Relaxed surfaces of Ba2Nd2Fe4O11 (Cmmm)

Miller indices refer to the conventional cell with roughly a = 8.1 Å, b = 15.8 Å, c = 4.0 Å. A slab's termination, or an adsorbate's site, needn't be the most stable one. Unless it was free, the lattice is the bulk crystal's, which may come from another functional.

A (010) slab (4 Ba, 8 Fe, 4 Nd and 22 O atoms), relaxed in r2SCAN+U with the first 18 atoms held:
38
Lattice="7.8106 0 0 0 7.9894 0 0 0 21.6885" pbc="T T F"
Nd 0 2.157 8.59
Nd 3.905 2.157 8.59
O 1.953 3.995 8.59
O 5.858 3.995 8.59
Nd 0 5.833 8.59
Nd 3.905 5.833 8.59
O 0 0 10.028
O 3.905 0 10.028
O 1.953 1.926 10.235
O 5.858 1.926 10.235
O 1.953 6.063 10.235
O 5.858 6.063 10.235
O 0 3.995 10.434
O 3.905 3.995 10.434
Fe 1.953 0 10.54
Fe 5.858 0 10.54
Fe 1.953 3.995 10.522
Fe 5.858 3.995 10.522
O 0 3.995 6.695
Fe 1.953 3.992 6.721
O 3.905 3.995 6.695
Fe 5.858 3.993 6.721
Fe 1.952 0 6.851
Fe 5.858 0 6.851
O 1.953 1.874 7.038
O 5.858 1.874 7.039
O 1.952 6.117 7.04
O 5.857 6.117 7.04
O 3.905 0.001 7.324
O 7.81 0.001 7.325
O 1.953 0 12.441
O 5.858 0 12.441
Ba 3.9 2.028 12.353
Ba 7.806 2.028 12.353
Ba 0.005 5.961 12.353
Ba 3.91 5.961 12.353
O 1.953 3.994 12.495
O 5.858 3.994 12.495

A (010) slab (4 Ba, 8 Fe, 4 Nd and 22 O atoms), relaxed in r2SCAN+U with the first 12 atoms held:
38
Lattice="7.8106 0 0 0 7.9894 0 0 0 21.6885" pbc="T T F"
O 0 3.995 6.694
Fe 1.953 3.992 6.72
O 3.905 3.995 6.694
Fe 5.858 3.993 6.721
Fe 1.952 0 6.851
Fe 5.858 0 6.85
O 1.953 1.874 7.038
O 5.858 1.874 7.038
O 1.952 6.117 7.039
O 5.857 6.117 7.039
O 3.905 0.001 7.324
O 7.81 0.001 7.324
Nd 0 2.164 8.565
Nd 3.905 2.164 8.565
O 1.952 3.994 8.587
O 5.858 3.994 8.587
Nd 0 5.826 8.565
Nd 3.905 5.826 8.565
O 0 0 10.143
O 3.905 0 10.143
O 1.953 1.936 10.264
O 5.859 1.936 10.264
O 1.951 6.052 10.264
O 5.857 6.052 10.264
O 0 3.993 10.401
O 3.905 3.993 10.401
Fe 1.952 0.001 10.617
Fe 5.858 0.001 10.617
Fe 1.952 3.996 10.578
Fe 5.858 3.996 10.578
Ba 3.901 2.021 12.368
Ba 7.807 2.021 12.368
Ba 0.003 5.97 12.368
Ba 3.908 5.969 12.368
O 1.953 3.993 12.522
O 5.858 3.993 12.522
O 1.953 7.988 12.509
O 5.858 7.988 12.51

A (010) slab with OH added as an adsorbate (4 Ba, 8 Fe, 1 H, 4 Nd and 23 O atoms, net moment 3 μB), relaxed in r2SCAN+U with the first 8 atoms held:
40
Lattice="7.8106 0 0 0 7.9894 0 0 0 21.6885" pbc="T T F"
O 1.953 0 6.748
O 5.858 0 6.748
O 1.953 3.994 6.694
O 5.858 3.994 6.694
Ba 3.9 2.028 6.836
Ba 7.806 2.028 6.836
Ba 0.005 5.961 6.836
Ba 3.91 5.961 6.836
Fe 1.953 0 8.627
Fe 5.857 0 8.627
Fe 1.954 3.994 8.644
Fe 5.858 3.993 8.636
O 3.914 3.993 8.805
O 7.802 3.995 8.824
O 1.951 1.945 8.956
O 5.861 1.952 8.975
O 1.95 6.044 8.956
O 5.857 6.037 8.974
O 3.909 0.001 9.068
O 7.806 7.988 9.06
O 1.977 3.994 10.62
Nd 3.918 2.182 10.665
Nd 7.796 2.176 10.66
O 5.831 3.995 10.706
Nd 3.919 5.806 10.664
Nd 7.793 5.814 10.657
O 7.767 0 11.855
O 3.948 7.987 11.864
O 1.952 1.854 12.2
O 5.855 1.93 12.222
O 1.949 6.13 12.203
O 5.86 6.06 12.221
Fe 1.953 -0.001 12.358
Fe 5.859 0 12.378
O 3.904 3.995 12.429
O 7.807 3.995 12.362
Fe 1.944 4.002 12.478
Fe 5.866 3.994 12.532
O 5.867 3.996 14.306
H 4.932 4.004 14.55

A (010) slab with OH added as an adsorbate (4 Ba, 8 Fe, 1 H, 4 Nd and 23 O atoms, net moment 1 μB), relaxed in r2SCAN+U with the first 8 atoms held:
40
Lattice="7.8106 0 0 0 7.9894 0 0 0 21.6885" pbc="T T F"
O 1.953 0 6.748
O 5.858 0 6.748
O 1.953 3.994 6.694
O 5.858 3.994 6.694
Ba 3.9 2.028 6.836
Ba 7.806 2.028 6.836
Ba 0.005 5.961 6.836
Ba 3.91 5.961 6.836
Fe 1.953 0.001 8.625
Fe 5.856 0.001 8.624
Fe 1.954 3.994 8.65
Fe 5.857 3.994 8.638
O 3.911 3.999 8.798
O 7.805 3.993 8.838
O 1.954 1.943 8.962
O 5.857 1.958 8.958
O 1.945 6.049 8.962
O 5.862 6.034 8.959
O 7.804 0.006 9.055
O 3.911 7.986 9.065
O 2 3.996 10.638
Nd 3.906 2.168 10.665
Nd 7.805 2.157 10.657
O 5.8 3.995 10.722
Nd 3.905 5.827 10.663
Nd 7.803 5.836 10.656
O 0.047 -0.001 11.846
O 3.853 0.005 11.859
O 5.861 1.822 12.119
O 5.854 6.175 12.12
O 1.945 1.913 12.262
O 1.95 6.081 12.263
Fe 1.949 0.001 12.387
Fe 5.854 0.003 12.368
O 7.765 4 12.379
Fe 1.94 3.993 12.5
O 3.945 3.994 12.482
Fe 5.857 3.993 12.567
O 5.882 3.984 14.368
H 4.958 3.978 14.646

A (010) slab with OH added as an adsorbate (4 Ba, 8 Fe, 1 H, 4 Nd and 23 O atoms, net moment 1 μB), relaxed in r2SCAN+U with the first 8 atoms held:
40
Lattice="7.8106 0 0 0 7.9894 0 0 0 21.6885" pbc="T T F"
O 1.953 0 6.748
O 5.858 0 6.748
O 1.953 3.994 6.694
O 5.858 3.994 6.694
Ba 3.9 2.028 6.836
Ba 7.806 2.028 6.836
Ba 0.005 5.961 6.836
Ba 3.91 5.961 6.836
Fe 1.953 -0.001 8.618
Fe 5.858 0 8.614
Fe 1.953 3.996 8.622
O 3.976 3.876 8.725
Fe 5.855 3.996 8.654
O 7.74 4.111 8.747
O 5.992 1.935 8.9
O 1.83 1.965 8.902
O 2.075 6.025 8.901
O 5.725 6.054 8.898
O 3.9 0.152 9.045
O 0.005 7.839 9.038
O 5.837 3.994 10.508
O 1.979 3.993 10.557
Nd 3.926 2.16 10.663
Nd 7.795 2.182 10.671
Nd 3.923 5.802 10.682
Nd 7.79 5.833 10.667
O 0.009 0.026 11.84
O 3.898 7.967 11.847
O 5.839 1.862 12.128
O 5.88 6.133 12.124
O 1.978 1.876 12.167
O 1.928 6.116 12.165
Fe 1.953 0.001 12.349
O 0.022 3.976 12.347
Fe 5.859 0.002 12.355
Fe 1.952 3.989 12.441
O 3.886 4.013 12.396
Fe 5.87 3.981 12.742
O 5.904 3.99 14.578
H 5.033 4.004 14.984

A (010) slab (4 Ba, 8 Fe, 4 Nd and 22 O atoms), relaxed in r2SCAN+U with the first 8 atoms held:
38
Lattice="7.8106 0 0 0 7.9894 0 0 0 21.6885" pbc="T T F"
O 1.953 0 6.748
O 5.858 0 6.748
O 1.953 3.994 6.694
O 5.858 3.994 6.694
Ba 3.9 2.028 6.836
Ba 7.806 2.028 6.836
Ba 0.005 5.961 6.836
Ba 3.91 5.961 6.836
Fe 1.952 0 8.626
Fe 5.859 0 8.626
Fe 1.953 3.995 8.648
Fe 5.858 3.995 8.649
O 0 3.979 8.815
O 3.905 4.01 8.808
O 1.971 1.942 8.973
O 5.842 1.943 8.972
O 1.935 6.047 8.973
O 5.873 6.047 8.973
O 0 0.022 9.066
O 3.906 7.969 9.07
O 1.959 3.995 10.645
O 5.852 3.994 10.645
Nd 0.001 2.165 10.659
Nd 3.905 2.169 10.659
Nd 0 5.816 10.665
Nd 3.905 5.823 10.658
O 3.906 0.003 11.84
O 0 7.985 11.837
O 1.949 1.869 12.217
O 5.862 1.869 12.217
O 1.956 6.119 12.22
O 5.855 6.119 12.22
Fe 1.953 -0.001 12.352
Fe 5.857 -0.001 12.351
O 0 3.996 12.532
Fe 1.955 3.992 12.512
O 3.905 3.989 12.544
Fe 5.856 3.992 12.512

A (010) slab with O added as an adsorbate (4 Ba, 8 Fe, 4 Nd and 23 O atoms), relaxed in r2SCAN+U with the first 8 atoms held:
39
Lattice="7.8106 0 0 0 7.9894 0 0 0 21.6885" pbc="T T F"
O 1.953 0 6.748
O 5.858 0 6.748
O 1.953 3.994 6.694
O 5.858 3.994 6.694
Ba 3.9 2.028 6.836
Ba 7.806 2.028 6.836
Ba 0.005 5.961 6.836
Ba 3.91 5.961 6.836
Fe 5.858 0.002 8.629
Fe 1.951 3.981 8.646
Fe 1.952 7.984 8.621
Fe 5.86 4.003 8.664
O 3.908 3.977 8.825
O 7.809 4 8.794
O 3.899 0.021 9.036
O 1.943 1.94 8.961
O 5.87 1.951 9.014
O 1.965 6.039 8.998
O 5.842 6.059 8.984
O 0.006 7.979 9.036
Nd 3.886 2.124 10.647
O 1.924 3.968 10.638
Nd 0.016 2.137 10.653
O 5.892 4.099 10.678
Nd 0.026 5.786 10.665
Nd 3.878 5.779 10.67
O 3.941 7.947 11.814
O 7.772 7.955 11.812
O 1.955 1.812 12.18
O 5.852 1.926 12.226
O 1.949 6.087 12.202
O 5.863 5.949 12.377
Fe 1.952 7.944 12.356
Fe 5.859 0.076 12.465
O 0.025 3.928 12.548
Fe 1.95 3.942 12.518
O 3.881 3.939 12.496
Fe 5.862 3.853 12.55
O 5.861 6.632 13.675

A (010) slab with O added as an adsorbate (4 Ba, 8 Fe, 4 Nd and 23 O atoms, net moment 4 μB), relaxed in r2SCAN+U with the first 8 atoms held:
39
Lattice="7.8106 0 0 0 7.9894 0 0 0 21.6885" pbc="T T F"
O 1.953 0 6.748
O 5.858 0 6.748
O 1.953 3.994 6.694
O 5.858 3.994 6.694
Ba 3.9 2.028 6.836
Ba 7.806 2.028 6.836
Ba 0.005 5.961 6.836
Ba 3.91 5.961 6.836
Fe 1.953 0 8.624
Fe 5.857 0 8.625
Fe 1.953 3.994 8.646
Fe 5.858 3.993 8.64
O 3.913 4 8.81
O 7.803 3.99 8.818
O 1.959 1.945 8.96
O 5.854 1.952 8.976
O 1.945 6.043 8.958
O 5.862 6.039 8.977
O 7.808 0.007 9.055
O 3.908 7.984 9.058
O 1.96 3.996 10.627
Nd 3.913 2.171 10.66
Nd 7.807 2.172 10.659
O 5.853 3.994 10.709
Nd 3.912 5.811 10.658
Nd 7.796 5.814 10.659
O 3.925 7.986 11.852
O 7.786 7.979 11.851
O 1.95 1.857 12.21
O 5.867 1.898 12.205
O 1.953 6.111 12.227
O 5.846 6.079 12.209
O 3.914 3.981 12.399
O 7.804 4.003 12.387
Fe 1.952 7.982 12.368
Fe 5.856 7.986 12.369
Fe 1.954 4.01 12.492
Fe 5.857 3.996 12.536
O 5.876 3.997 14.241

A (010) slab with O added as an adsorbate (4 Ba, 8 Fe, 4 Nd and 23 O atoms), relaxed in r2SCAN+U with the first 8 atoms held:
39
Lattice="7.8106 0 0 0 7.9894 0 0 0 21.6885" pbc="T T F"
O 1.953 0 6.748
O 5.858 0 6.748
O 1.953 3.994 6.694
O 5.858 3.994 6.694
Ba 3.9 2.028 6.836
Ba 7.806 2.028 6.836
Ba 0.005 5.961 6.836
Ba 3.91 5.961 6.836
Fe 1.953 0 8.618
Fe 5.858 0 8.615
Fe 1.953 3.996 8.622
O 3.977 3.911 8.733
Fe 5.858 3.996 8.651
O 7.738 4.079 8.732
O 5.952 1.936 8.897
O 1.866 1.965 8.899
O 2.037 6.025 8.898
O 5.761 6.053 8.893
O 3.9 0.104 9.053
O 0.004 7.885 9.053
O 5.858 3.995 10.504
O 1.951 3.996 10.556
Nd 3.926 2.156 10.659
Nd 7.793 2.176 10.667
Nd 3.92 5.815 10.671
Nd 7.794 5.834 10.663
O 0.01 0.02 11.856
O 3.895 7.975 11.856
O 5.844 1.859 12.115
O 5.872 6.133 12.114
O 1.971 1.881 12.164
O 1.934 6.116 12.158
Fe 1.953 0.001 12.361
Fe 5.858 0.002 12.366
O 0.016 3.982 12.36
Fe 1.952 3.985 12.442
O 3.889 4.009 12.357
Fe 5.858 3.996 12.726
O 5.85 3.995 14.532

A (010) slab with O added as an adsorbate (4 Ba, 8 Fe, 4 Nd and 23 O atoms), relaxed in r2SCAN+U with the first 8 atoms held:
39
Lattice="7.8106 0 0 0 7.9894 0 0 0 21.6885" pbc="T T F"
O 1.953 0 6.748
O 5.858 0 6.748
O 1.953 3.994 6.694
O 5.858 3.994 6.694
Ba 3.9 2.028 6.836
Ba 7.806 2.028 6.836
Ba 0.005 5.961 6.836
Ba 3.91 5.961 6.836
Fe 1.953 0.007 8.616
Fe 5.857 0.007 8.612
Fe 1.952 3.992 8.627
O 7.748 3.915 8.736
Fe 5.858 4 8.652
O 3.967 4.083 8.734
O 5.762 1.95 8.878
O 2.04 1.964 8.907
O 1.868 6.038 8.907
O 5.953 6.051 8.871
O 7.809 0.11 9.05
O 3.908 7.888 9.045
O 5.856 4.007 10.51
O 1.954 4.008 10.564
Nd 3.905 5.853 10.644
Nd 3.922 2.179 10.671
Nd 7.796 2.159 10.664
Nd 7.806 5.838 10.651
O 3.862 0.027 11.854
O 0.04 7.977 11.858
O 5.875 1.826 12.054
O 5.839 6.171 12.054
O 1.933 1.913 12.193
O 1.97 6.102 12.187
O 3.926 4 12.326
O 7.788 4.029 12.323
Fe 1.954 0.013 12.379
Fe 5.857 0.007 12.369
Fe 1.951 4.015 12.447
Fe 5.857 4.075 12.652
O 5.857 4.102 14.267

A (010) slab with O added as an adsorbate (4 Ba, 8 Fe, 4 Nd and 23 O atoms), relaxed in r2SCAN+U with the first 8 atoms held:
39
Lattice="7.8106 0 0 0 7.9894 0 0 0 21.6885" pbc="T T F"
O 1.953 0 6.748
O 5.858 0 6.748
O 1.953 3.994 6.694
O 5.858 3.994 6.694
Ba 3.9 2.028 6.836
Ba 7.806 2.028 6.836
Ba 0.005 5.961 6.836
Ba 3.91 5.961 6.836
Fe 5.858 0 8.613
Fe 1.953 3.995 8.622
Fe 5.858 3.995 8.648
Fe 1.953 7.988 8.617
O 3.972 3.994 8.73
O 7.744 3.997 8.729
O 5.858 1.942 8.873
O 1.954 1.961 8.895
O 1.951 6.026 8.901
O 5.857 6.047 8.88
O 0.002 0.001 9.057
O 3.903 7.986 9.06
O 5.857 3.988 10.51
O 1.953 3.989 10.558
Nd 3.916 2.153 10.656
Nd 7.8 2.151 10.654
Nd 3.916 5.831 10.655
Nd 7.799 5.829 10.655
O 0.037 7.981 11.861
O 3.867 7.986 11.865
O 5.861 1.818 12.047
O 5.856 6.158 12.051
O 1.951 1.891 12.173
O 1.952 6.085 12.179
O 3.923 3.989 12.319
O 7.792 3.99 12.317
Fe 1.952 3.99 12.44
Fe 1.951 7.983 12.375
Fe 5.858 7.984 12.36
Fe 5.858 3.988 12.642
O 5.859 3.984 14.257

A (010) slab with O added as an adsorbate (4 Ba, 8 Fe, 4 Nd and 23 O atoms, net moment 2 μB), relaxed in r2SCAN+U with the first 8 atoms held:
39
Lattice="7.8106 0 0 0 7.9894 0 0 0 21.6885" pbc="T T F"
O 1.953 0 6.748
O 5.858 0 6.748
O 1.953 3.994 6.694
O 5.858 3.994 6.694
Ba 3.9 2.028 6.836
Ba 7.806 2.028 6.836
Ba 0.005 5.961 6.836
Ba 3.91 5.961 6.836
Fe 1.953 0 8.625
Fe 5.859 0 8.625
Fe 5.858 3.993 8.639
Fe 1.953 3.994 8.651
O 3.909 3.992 8.819
O 7.807 3.999 8.818
O 1.951 1.942 8.959
O 5.863 1.955 8.954
O 1.956 6.048 8.962
O 5.853 6.033 8.956
O 3.911 0.003 9.067
O 7.806 7.983 9.067
O 1.951 3.998 10.643
Nd 0.001 2.156 10.659
Nd 3.906 2.156 10.658
O 5.861 3.995 10.713
Nd 0 5.834 10.659
Nd 3.905 5.833 10.659
O 0.05 -0.001 11.864
O 3.855 0.001 11.862
O 5.859 1.817 12.109
O 5.856 6.17 12.111
O 1.953 1.913 12.261
O 1.955 6.078 12.262
Fe 1.954 0 12.398
O 3.953 3.994 12.428
O 7.764 3.994 12.43
Fe 5.859 7.988 12.373
Fe 1.953 3.998 12.508
Fe 5.858 3.998 12.551
O 5.859 3.999 14.304

A (010) slab with O2H added as an adsorbate (4 Ba, 8 Fe, 1 H, 4 Nd and 24 O atoms, net moment 1 μB), relaxed in r2SCAN+U with the first 8 atoms held:
41
Lattice="7.8106 0 0 0 7.9894 0 0 0 21.6885" pbc="T T F"
O 1.953 0 6.748
O 5.858 0 6.748
O 1.953 3.994 6.694
O 5.858 3.994 6.694
Ba 3.9 2.028 6.836
Ba 7.806 2.028 6.836
Ba 0.005 5.961 6.836
Ba 3.91 5.961 6.836
Fe 1.949 0.004 8.622
Fe 5.86 0.003 8.619
O 3.907 4.027 8.636
Fe 1.97 3.986 8.665
Fe 5.838 3.987 8.685
O 1.962 1.941 8.957
O 5.847 1.941 8.962
O 0 3.975 8.967
O 1.914 6.052 8.967
O 5.89 6.05 8.977
O 7.807 0.024 9.083
O 3.908 7.964 9.109
Nd 3.919 5.874 10.616
Nd 7.797 5.889 10.64
Nd 3.919 2.113 10.657
Nd 7.787 2.088 10.666
O 2.323 3.996 10.655
O 5.507 3.989 10.715
O 0.003 7.964 11.904
O 3.895 7.978 11.932
O 5.873 1.831 12.166
O 1.925 1.856 12.162
O 0.03 4 12.247
O 1.945 6.102 12.185
O 5.856 6.112 12.195
Fe 1.955 7.979 12.409
Fe 5.847 7.978 12.438
Fe 1.914 4.018 12.464
Fe 5.926 4.049 12.595
O 3.806 3.949 12.973
H 3.98 3.891 13.96
O 6.045 3.956 14.571
O 4.938 3.879 15.263

A (010) slab with O2H added as an adsorbate (4 Ba, 8 Fe, 1 H, 4 Nd and 24 O atoms, net moment 3 μB), relaxed in r2SCAN+U with the first 8 atoms held:
41
Lattice="7.8106 0 0 0 7.9894 0 0 0 21.6885" pbc="T T F"
O 1.953 0 6.748
O 5.858 0 6.748
O 1.953 3.994 6.694
O 5.858 3.994 6.694
Ba 3.9 2.028 6.836
Ba 7.806 2.028 6.836
Ba 0.005 5.961 6.836
Ba 3.91 5.961 6.836
Fe 1.948 -0.001 8.62
Fe 5.863 0.002 8.62
O 3.905 4.051 8.621
Fe 1.969 3.992 8.672
Fe 5.843 3.984 8.668
O 1.988 1.936 8.976
O 5.828 1.94 8.969
O 0 3.951 8.969
O 5.916 6.047 8.98
O 1.893 6.053 8.979
O 7.808 0.049 9.066
O 3.908 7.935 9.092
Nd 3.923 5.907 10.61
Nd 3.912 2.097 10.658
Nd 7.803 2.053 10.675
O 2.331 3.996 10.66
O 5.443 3.987 10.674
Nd 7.781 5.903 10.663
O 3.85 0.009 11.926
O 0.081 7.948 11.907
O 5.9 1.98 12.218
O 7.795 4.013 12.177
O 5.838 5.97 12.222
O 1.926 1.913 12.27
O 1.996 6.029 12.28
Fe 1.971 7.967 12.449
Fe 5.86 7.963 12.414
Fe 1.918 4.005 12.464
Fe 5.93 3.972 12.461
O 3.92 3.785 12.961
H 3.995 3.062 13.597
O 6.317 3.921 14.48
O 5.641 3.126 15.153

A (010) slab with O2H added as an adsorbate (4 Ba, 8 Fe, 1 H, 4 Nd and 24 O atoms, net moment 3 μB), relaxed in r2SCAN+U with the first 8 atoms held:
41
Lattice="7.8106 0 0 0 7.9894 0 0 0 21.6885" pbc="T T F"
O 1.953 0 6.748
O 5.858 0 6.748
O 1.953 3.994 6.694
O 5.858 3.994 6.694
Ba 3.9 2.028 6.836
Ba 7.806 2.028 6.836
Ba 0.005 5.961 6.836
Ba 3.91 5.961 6.836
Fe 1.954 0.007 8.626
Fe 5.858 0.005 8.625
Fe 1.953 3.98 8.645
Fe 5.858 3.992 8.644
O 3.91 3.968 8.8
O 7.805 4.027 8.818
O 3.909 0.04 9.049
O 1.917 1.949 8.962
O 5.895 1.95 8.974
O 1.984 6.046 8.974
O 5.828 6.044 8.991
O 7.809 7.945 9.044
O 1.969 3.997 10.633
Nd 3.91 5.8 10.637
Nd 7.808 5.817 10.632
Nd 3.935 2.19 10.681
Nd 7.786 2.192 10.681
O 5.825 3.973 10.696
O 3.934 7.962 11.841
O 7.784 7.981 11.836
O 1.962 1.87 12.23
O 5.851 1.865 12.227
O 1.945 6.118 12.226
Fe 1.959 0.001 12.345
O 5.875 6.035 12.276
Fe 5.859 0.001 12.365
O 3.936 4.037 12.408
O 7.786 4.012 12.367
Fe 1.964 4.037 12.493
Fe 5.881 4.112 12.558
O 5.867 4.003 14.359
O 6.854 4.807 14.983
H 6.299 5.388 15.522

A (010) slab with O2H added as an adsorbate (4 Ba, 8 Fe, 1 H, 4 Nd and 24 O atoms, net moment 1 μB), relaxed in r2SCAN+U with the first 8 atoms held:
41
Lattice="7.8106 0 0 0 7.9894 0 0 0 21.6885" pbc="T T F"
O 1.953 0 6.748
O 5.858 0 6.748
O 1.953 3.994 6.694
O 5.858 3.994 6.694
Ba 3.9 2.028 6.836
Ba 7.806 2.028 6.836
Ba 0.005 5.961 6.836
Ba 3.91 5.961 6.836
Fe 1.953 4.004 8.647
Fe 5.858 3.995 8.643
Fe 1.952 7.985 8.625
Fe 5.858 7.988 8.625
O 3.911 3.989 8.808
O 7.806 3.999 8.822
O 7.805 0 9.046
O 1.947 1.942 8.965
O 5.865 1.953 8.971
O 1.955 6.045 8.965
O 5.852 6.035 8.977
O 3.91 0.014 9.052
Nd 0.002 2.163 10.643
Nd 3.9 2.164 10.645
O 1.97 3.99 10.633
O 5.843 3.989 10.71
Nd 3.916 5.808 10.679
Nd 7.795 5.812 10.678
O 0.021 0.002 11.829
O 3.882 0.002 11.839
O 1.951 1.888 12.238
O 5.857 1.852 12.181
O 1.953 6.097 12.249
O 5.853 6.153 12.188
Fe 5.857 0 12.351
O 3.921 3.994 12.448
O 7.793 3.995 12.416
Fe 1.949 7.986 12.358
Fe 1.95 3.975 12.498
Fe 5.862 3.906 12.573
O 5.854 3.694 14.456
O 6.208 4.881 15.087
H 5.346 5.306 15.229

A (010) slab with O2H added as an adsorbate (4 Ba, 8 Fe, 1 H, 4 Nd and 24 O atoms, net moment 3 μB), relaxed in r2SCAN+U with the first 8 atoms held:
41
Lattice="7.8106 0 0 0 7.9894 0 0 0 21.6885" pbc="T T F"
O 1.953 0 6.748
O 5.858 0 6.748
O 1.953 3.994 6.694
O 5.858 3.994 6.694
Ba 3.9 2.028 6.836
Ba 7.806 2.028 6.836
Ba 0.005 5.961 6.836
Ba 3.91 5.961 6.836
Fe 1.953 4.002 8.646
Fe 5.857 3.998 8.649
Fe 1.954 7.985 8.629
Fe 5.858 7.987 8.625
O 3.906 3.994 8.8
O 7.808 3.994 8.821
O 1.952 1.946 8.965
O 5.863 1.944 8.978
O 1.95 6.041 8.969
O 5.859 6.046 8.985
O 3.908 0.008 9.057
O 7.809 0.007 9.056
Nd 3.932 2.18 10.641
Nd 7.794 2.171 10.634
O 1.965 3.991 10.64
O 5.826 4 10.677
Nd 3.936 5.789 10.677
Nd 7.78 5.793 10.678
O 7.767 0 11.847
O 3.95 0.001 11.853
O 1.954 1.863 12.221
O 1.953 6.118 12.229
O 5.856 1.941 12.251
O 5.852 6.071 12.283
Fe 1.957 7.982 12.35
O 3.944 3.982 12.417
O 7.776 3.972 12.389
Fe 5.863 7.98 12.386
Fe 1.965 3.949 12.494
Fe 5.882 3.921 12.576
O 5.886 3.726 14.378
O 6.384 4.882 15.021
H 5.582 5.416 15.109

A (010) slab with O2H added as an adsorbate (4 Ba, 8 Fe, 1 H, 4 Nd and 24 O atoms, net moment 3 μB), relaxed in r2SCAN+U with the first 8 atoms held:
41
Lattice="7.8106 0 0 0 7.9894 0 0 0 21.6885" pbc="T T F"
O 1.953 0 6.748
O 5.858 0 6.748
O 1.953 3.994 6.694
O 5.858 3.994 6.694
Ba 3.9 2.028 6.836
Ba 7.806 2.028 6.836
Ba 0.005 5.961 6.836
Ba 3.91 5.961 6.836
Fe 1.953 0.008 8.624
Fe 5.853 0.001 8.62
O 0 4.025 8.644
Fe 1.936 3.975 8.66
Fe 5.877 3.993 8.691
O 1.948 1.943 8.93
O 5.866 1.944 8.939
O 1.982 6.049 8.947
O 3.906 3.98 8.979
O 5.826 6.052 8.961
O 3.907 0.018 9.115
O 7.805 7.971 9.14
Nd 0.014 5.888 10.602
Nd 3.864 5.92 10.632
Nd 3.939 2.055 10.665
Nd 7.796 2.099 10.657
O 1.601 3.998 10.659
O 6.227 3.986 10.728
O 0.07 7.975 12.03
O 3.82 7.957 12
O 5.845 1.737 12.069
O 1.978 1.841 12.106
O 1.942 6.145 12.085
O 5.855 6.13 12.182
O 3.877 4.007 12.254
Fe 1.967 7.972 12.285
Fe 2 3.926 12.465
Fe 5.932 7.964 12.529
Fe 5.792 4.165 12.576
O 0.11 3.925 12.971
H 7.735 3.718 13.934
O 5.655 3.806 14.515
O 6.737 3.544 15.198

A (010) slab with O2H added as an adsorbate (4 Ba, 8 Fe, 1 H, 4 Nd and 24 O atoms, net moment 1 μB), relaxed in r2SCAN+U with the first 8 atoms held:
41
Lattice="7.8106 0 0 0 7.9894 0 0 0 21.6885" pbc="T T F"
O 1.953 0 6.748
O 5.858 0 6.748
O 1.953 3.994 6.694
O 5.858 3.994 6.694
Ba 3.9 2.028 6.836
Ba 7.806 2.028 6.836
Ba 0.005 5.961 6.836
Ba 3.91 5.961 6.836
Fe 1.956 0.008 8.621
Fe 5.856 0.007 8.619
O 7.808 4.061 8.644
Fe 1.935 3.971 8.666
Fe 5.877 3.976 8.688
O 1.922 1.943 8.944
O 5.897 1.944 8.956
O 3.907 3.954 8.966
O 2.014 6.054 8.981
O 5.802 6.054 8.988
O 3.909 0.047 9.086
O -0.001 7.934 9.098
Nd 3.913 5.875 10.627
Nd 7.803 5.876 10.586
Nd 3.939 2.08 10.682
Nd 7.799 2.119 10.687
O 1.598 3.994 10.655
O 6.194 3.99 10.721
O 3.905 7.925 11.908
O 0.017 7.96 11.92
O 5.846 1.785 12.126
O 1.994 1.827 12.155
O 1.939 6.076 12.201
O 5.879 6.086 12.244
O 3.877 4.008 12.259
Fe 1.956 7.962 12.406
Fe 5.877 7.959 12.44
Fe 1.993 4.049 12.468
Fe 5.794 4.112 12.605
O 0.101 3.844 12.96
H 7.732 3.462 13.872
O 5.668 3.64 14.523
O 6.73 3.156 15.117

A (010) slab with O2H added as an adsorbate (4 Ba, 8 Fe, 1 H, 4 Nd and 24 O atoms, net moment 1 μB), relaxed in r2SCAN+U with the first 8 atoms held:
41
Lattice="7.8106 0 0 0 7.9894 0 0 0 21.6885" pbc="T T F"
O 1.953 0 6.748
O 5.858 0 6.748
O 1.953 3.994 6.694
O 5.858 3.994 6.694
Ba 3.9 2.028 6.836
Ba 7.806 2.028 6.836
Ba 0.005 5.961 6.836
Ba 3.91 5.961 6.836
Fe 1.956 0.009 8.621
Fe 5.857 0.007 8.619
O 7.808 4.094 8.646
Fe 1.935 3.972 8.665
Fe 5.878 3.975 8.687
O 1.89 1.945 8.943
O 5.926 1.944 8.954
O 3.907 3.931 8.964
O 2.038 6.054 8.983
O 5.777 6.055 8.991
O 3.909 0.078 9.077
O 0 7.905 9.094
Nd 3.912 5.868 10.627
Nd 7.801 5.872 10.584
Nd 3.936 2.075 10.685
Nd 7.799 2.119 10.697
O 1.598 3.995 10.658
O 6.195 3.989 10.723
O 3.9 7.911 11.902
O 0.014 7.966 11.922
O 5.831 1.782 12.129
O 2.004 1.82 12.153
O 1.926 6.072 12.211
O 5.886 6.084 12.244
O 3.875 4.011 12.258
Fe 1.953 7.956 12.409
Fe 5.875 7.954 12.44
Fe 1.991 4.052 12.472
Fe 5.79 4.11 12.608
O 0.099 3.822 12.949
H 7.731 3.491 13.877
O 5.676 3.705 14.542
O 6.739 3.251 15.154

A (010) slab with OH added as an adsorbate (4 Ba, 8 Fe, 1 H, 4 Nd and 23 O atoms, net moment 3 μB), relaxed in r2SCAN+U with the first 8 atoms held:
40
Lattice="7.8106 0 0 0 7.9894 0 0 0 21.6885" pbc="T T F"
O 1.953 0 6.748
O 5.858 0 6.748
O 1.953 3.994 6.694
O 5.858 3.994 6.694
Ba 3.9 2.028 6.836
Ba 7.806 2.028 6.836
Ba 0.005 5.961 6.836
Ba 3.91 5.961 6.836
Fe 5.856 4.012 8.648
Fe 1.951 7.982 8.634
Fe 5.859 7.974 8.629
Fe 1.954 4.006 8.653
O 3.907 3.984 8.81
O 7.808 3.985 8.833
O 1.953 1.942 8.946
O 5.857 1.927 8.945
O 1.951 6.042 8.896
O 5.856 6.044 8.945
O 7.806 0 9.143
O 3.907 -0.001 9.173
Nd 3.936 2.117 10.613
Nd 7.776 2.12 10.615
O 5.835 3.976 10.64
O 1.979 4.057 10.664
Nd 0 5.841 10.688
Nd 3.903 5.843 10.69
O 7.798 0.029 12.001
O 1.952 1.831 12.025
O 1.948 6.327 11.97
O 3.892 0.031 12.065
O 5.857 1.876 12.176
O 5.853 6.126 12.168
Fe 1.962 0.026 12.415
Fe 1.955 3.755 12.502
Fe 5.852 3.935 12.501
O 0.026 3.978 12.536
Fe 5.891 7.986 12.478
O 3.878 3.979 12.583
O 1.924 0.042 14.201
H 2.829 7.888 14.503
